Relaxed point defects in Ba2CdN2 (I4/mmm)

Each is one defect in a periodic cell, named by the atoms that it adds and removes. Nearby atoms may have rearranged, and its site needn't be the most stable one. Unless it was free, the lattice is the bulk crystal's, which may come from another functional.

One N vacancy (Ba24Cd12N23), relaxed in r2SCAN:
59
Lattice="-8.3694 8.3694 0 -2.0923 -10.4617 6.8739 2.0923 10.4617 6.8739" pbc="T T T"
Cd 0 0 0.015
Cd -4.185 4.185 0.01
N -4.185 4.185 2.07
Ba -2.206 2.206 2.225
Ba -6.163 6.163 2.225
Ba -4.208 -4.208 4.709
Ba -8.391 -0.021 4.685
Ba -4.186 -0.011 4.686
Ba 0 0 4.673
Ba -8.381 4.183 4.686
Ba -4.185 4.185 4.715
Ba 0.011 4.186 4.686
Ba -4.183 8.381 4.686
Ba 0.021 8.391 4.685
Ba -4.162 12.577 4.709
N -2.099 -6.268 4.84
N -6.268 -2.099 4.84
N -2.035 -2.035 4.82
N -2.048 2.048 4.802
N -6.321 6.321 4.802
N -6.334 10.405 4.82
N -2.101 10.469 4.84
N -6.27 14.638 4.84
N -6.251 2.118 4.851
N -2.118 6.251 4.851
Cd -2.097 -6.308 6.895
Cd -6.308 -2.097 6.895
Cd -2.073 -2.073 6.875
Cd -6.267 2.102 6.894
Cd -2.078 2.078 6.861
Cd -6.291 6.291 6.861
Cd -2.102 6.267 6.894
Cd -6.296 10.443 6.875
Cd -2.061 10.467 6.895
Cd -6.272 14.677 6.895
N -2.101 -6.324 8.949
N -6.324 -2.101 8.949
N -2.112 -2.112 8.926
N -2.111 2.111 8.909
N -6.258 6.258 8.909
N -6.257 10.481 8.926
N -2.046 10.471 8.949
N -6.268 14.693 8.949
Ba 0 0 9.049
N -6.309 2.061 8.951
N -2.061 6.309 8.951
Ba -4.152 -4.152 9.115
Ba -4.164 0.003 9.104
Ba -8.259 0.11 9.106
Ba -8.366 4.205 9.104
Ba -4.185 4.185 9.107
Ba -0.003 4.164 9.104
Ba -0.11 8.259 9.106
Ba -4.205 8.366 9.104
Ba -4.217 12.522 9.115
Ba -2.069 2.069 11.541
Ba -6.3 6.3 11.541
N 0 0 11.635
N -4.185 4.185 11.718
